Relaxed crystal structures

Ba3Y2WO9 (Immm), relaxed in r2SCAN:
{"group": "Immm", "cell": {"a": 6.032, "b": 8.546, "c": 18.089}, "sites": [["Ba", "4g", 0, 0.2364, 0], ["Ba", "8l", 0, 0.2596, 0.3387], ["Y", "2b", 0, 0.5, 0.5], ["Y", "2c", 0.5, 0.5, 0], ["Y", "4i", 0, 0, 0.172], ["W", "4j", 0.5, 0, 0.3348], ["O", "4h", 0, 0.2464, 0.5], ["O", "8l", 0, 0.2731, 0.1695], ["O", "8m", 0.2497, 0, 0.0897], ["O", "8m", 0.2705, 0, 0.2608], ["O", "8m", 0.2749, 0, 0.4106]]}

Y6WO12 (R-3), relaxed in r2SCAN:
{"group": "R-3", "cell": {"a": 9.762, "c": 9.324}, "sites": [["Y", "18f", 0.0419, 0.2545, 0.6439], ["W", "3a", 0, 0, 0], ["O", "18f", 0.0318, 0.2234, 0.4002], ["O", "18f", 0.0374, 0.1824, 0.8878]]}
